Relaxed point defects in SiZn15S10Se6 (R3m)

Each is one defect in a periodic cell, named by the atoms that it adds and removes. Nearby atoms may have rearranged, and its site needn't be the most stable one. Unless it was free, the lattice is the bulk crystal's, which may come from another functional.

One Zn vacancy (S20Se12Si2Zn29), relaxed in r2SCAN+rVV10:
63
Lattice="-7.6929 -4.4415 6.484 0 8.883 6.484 -15.3859 8.883 6.484" pbc="T T T"
Se -3.695 0.129 2.452
Se -1.959 3.135 2.452
Zn -3.914 -2.1 3.25
Si -7.643 4.413 3.249
Zn -0.138 4.439 3.25
Se -5.829 1.131 5.571
Se -3.894 4.482 5.571
S -7.72 4.457 6.237
Zn -5.738 -1.14 6.41
Zn -1.881 5.539 6.41
Zn -9.691 -1.148 6.571
Zn -3.852 8.967 6.571
Zn -7.711 2.246 6.655
Zn -9.622 5.555 6.669
Zn -5.801 5.555 6.655
S -15.401 8.892 8.561
S -11.534 2.226 8.816
Se -13.471 5.529 8.845
Se -11.524 8.902 8.845
S -7.695 8.876 8.816
S -7.709 2.195 9.008
S -9.655 5.575 9.018
S -5.755 5.579 9.008
Zn -11.558 -0.015 9.556
Zn -13.489 3.207 9.628
Zn -9.61 3.342 9.626
Zn -5.8 3.349 9.616
Zn -15.428 6.722 9.642
Zn -7.699 6.652 9.626
Zn -13.535 10 9.642
Zn -5.767 10.017 9.556
Zn -9.522 10.078 9.628
Zn -11.529 6.656 9.8
S -15.42 6.726 12.005
S -17.331 10.006 12.038
S -13.535 9.991 12.005
Se -17.337 3.313 12.071
Se -13.441 3.327 12.083
S -9.458 3.431 12.147
S -7.7 6.475 12.147
S -19.231 6.685 12.09
S -11.551 6.669 12.11
Se -9.602 9.977 12.083
S -15.406 13.312 12.09
Se -11.538 13.357 12.071
Zn -13.494 7.791 12.784
Zn -17.315 7.885 12.814
Zn -15.486 11.053 12.814
Si -7.671 4.429 12.918
Zn -19.267 4.531 12.895
Zn -15.391 4.552 12.914
Zn -19.139 11.05 12.921
Zn -11.638 11.053 12.914
Zn -13.557 14.42 12.895
S -13.538 7.816 15.13
S -17.22 7.817 15.193
S -15.38 11.004 15.193
Se -21.164 7.827 15.324
S -19.266 11.123 15.322
Se -17.361 14.415 15.324
Zn -19.122 8.923 16.085
Zn -17.289 12.099 16.085
S -21.295 12.294 18.591
